Relaxed structures from a DFT study of GeCl4 adsorbed on a free monolayer of MoS2

They can include metastable forms and reference structures, such as a clean host or a free molecule. Learned potentials proposed many of the starting structures, and made any amorphous part.

A slab (Cl4GeMo16S32), relaxed in r2SCAN+rVV10 with the first atom held:
53
Lattice="12.6927 0 0 -6.3464 10.9922 0 0 0 24" pbc="T T F"
S 1.587 0.916 5
S 4.761 0.917 5.001
S 7.933 0.917 5.003
S 11.105 0.917 5.001
S 0 3.665 5
S 3.174 3.665 5
S 6.347 3.664 5.002
S 9.519 3.664 5.002
S -1.587 6.413 5.001
S 1.587 6.413 5.001
S 4.76 6.413 5.001
S 7.933 6.413 5.002
S -3.173 9.161 5.001
S 0.001 9.162 5.002
S 3.173 9.162 5.002
S 6.347 9.161 5.001
Mo 0 1.833 6.555
Mo 3.174 1.833 6.555
Mo 6.347 1.833 6.558
Mo 9.52 1.833 6.558
Mo -1.586 4.58 6.556
Mo 1.587 4.581 6.556
Mo 4.76 4.58 6.556
Mo 7.933 4.581 6.557
Mo -3.173 7.329 6.557
Mo 0.001 7.329 6.556
Mo 3.173 7.329 6.556
Mo 6.347 7.329 6.557
Mo -4.759 10.077 6.556
Mo -1.586 10.077 6.556
Mo 1.587 10.077 6.558
Mo 4.76 10.077 6.556
S 1.587 0.919 8.11
S 4.759 0.917 8.113
S 7.933 0.917 8.114
S 11.108 0.917 8.113
S 0 3.665 8.111
S 3.173 3.665 8.111
S 6.346 3.666 8.113
S 9.52 3.666 8.113
S -1.585 6.412 8.111
S 1.587 6.413 8.112
S 4.759 6.412 8.111
S 7.933 6.413 8.111
S -3.173 9.162 8.111
S -0.001 9.161 8.113
S 3.174 9.161 8.113
S 6.346 9.162 8.111
Cl -4.769 10.268 11.344
Cl -3.029 7.279 11.368
Cl 6.205 7.267 11.363
Ge -4.763 8.276 12.062
Cl -4.767 8.294 14.177

A slab (Cl4GeMo16S32), relaxed in r2SCAN+rVV10 with the first atom held:
53
Lattice="12.6927 0 0 -6.3464 10.9922 0 0 0 24" pbc="T T F"
S 1.587 0.916 5
S 4.759 0.916 4.999
S 7.932 0.915 4.998
S 11.106 0.917 4.998
S 0.001 3.666 5.002
S 3.172 3.666 5.002
S 6.345 3.666 4.999
S 9.52 3.667 4.998
S -1.586 6.414 5.002
S 1.586 6.413 5.004
S 4.758 6.413 5.002
S 7.933 6.414 5
S -3.173 9.161 5.001
S 0 9.16 5.002
S 3.172 9.16 5.002
S 6.346 9.161 5
Mo -0.001 1.833 6.555
Mo 3.173 1.833 6.555
Mo 6.347 1.833 6.553
Mo 9.518 1.834 6.552
Mo -1.587 4.581 6.556
Mo 1.586 4.581 6.559
Mo 4.759 4.581 6.557
Mo 7.933 4.581 6.553
Mo -3.174 7.329 6.556
Mo -0.001 7.329 6.559
Mo 3.173 7.329 6.559
Mo 6.346 7.329 6.556
Mo -4.76 10.077 6.557
Mo -1.587 10.078 6.556
Mo 1.586 10.077 6.556
Mo 4.759 10.078 6.555
S 1.586 0.919 8.109
S 4.762 0.919 8.109
S 7.933 0.919 8.109
S 11.102 0.919 8.107
S -0.001 3.663 8.113
S 3.174 3.664 8.113
S 6.347 3.664 8.11
S 9.518 3.664 8.109
S -1.588 6.413 8.114
S 1.586 6.413 8.114
S 4.761 6.413 8.114
S 7.933 6.41 8.11
S -3.172 9.161 8.11
S -0.001 9.163 8.113
S 3.174 9.163 8.113
S 6.344 9.161 8.109
Cl 12.528 0.113 11.334
Cl 3.294 0.11 11.373
Cl 7.91 8.11 11.386
Ge -4.791 10.114 12.068
Cl -4.816 10.139 14.183

A slab (Cl4GeMo16S32), relaxed in r2SCAN+rVV10 with the first atom held:
53
Lattice="12.6927 0 0 -6.3464 10.9922 0 0 0 24" pbc="T T F"
S 1.587 0.916 5
S 4.761 0.916 5
S 7.934 0.916 5.003
S 11.106 0.915 5.003
S -0.001 3.666 5.002
S 3.174 3.665 5
S 6.348 3.666 5.002
S 9.52 3.664 5.005
S -1.586 6.413 5.005
S 1.587 6.414 5.004
S 4.76 6.414 5.004
S 7.933 6.413 5.005
S -3.173 9.159 5.002
S 0.002 9.16 5.003
S 3.174 9.161 5.006
S 6.346 9.16 5.003
Mo 0.001 1.833 6.556
Mo 3.174 1.832 6.555
Mo 6.346 1.833 6.556
Mo 9.52 1.832 6.56
Mo -1.586 4.58 6.56
Mo 1.587 4.58 6.556
Mo 4.76 4.58 6.556
Mo 7.933 4.58 6.56
Mo -3.173 7.329 6.56
Mo 0.001 7.329 6.56
Mo 3.174 7.328 6.561
Mo 6.347 7.329 6.56
Mo -4.759 10.077 6.556
Mo -1.586 10.077 6.556
Mo 1.586 10.077 6.561
Mo 4.761 10.077 6.561
S 1.588 0.917 8.111
S 4.76 0.917 8.111
S 7.93 0.918 8.113
S 11.11 0.918 8.113
S 0.002 3.663 8.113
S 3.174 3.664 8.112
S 6.345 3.663 8.113
S 9.52 3.664 8.116
S -1.585 6.413 8.116
S 1.587 6.409 8.114
S 4.76 6.409 8.114
S 7.933 6.413 8.116
S -3.173 9.162 8.113
S -0.003 9.163 8.113
S 3.174 9.161 8.115
S 6.35 9.163 8.113
Cl 9.52 0.184 11.401
Cl 1.443 8.182 11.404
Cl 4.901 8.18 11.405
Ge 3.172 9.181 12.104
Cl 3.171 9.185 14.219
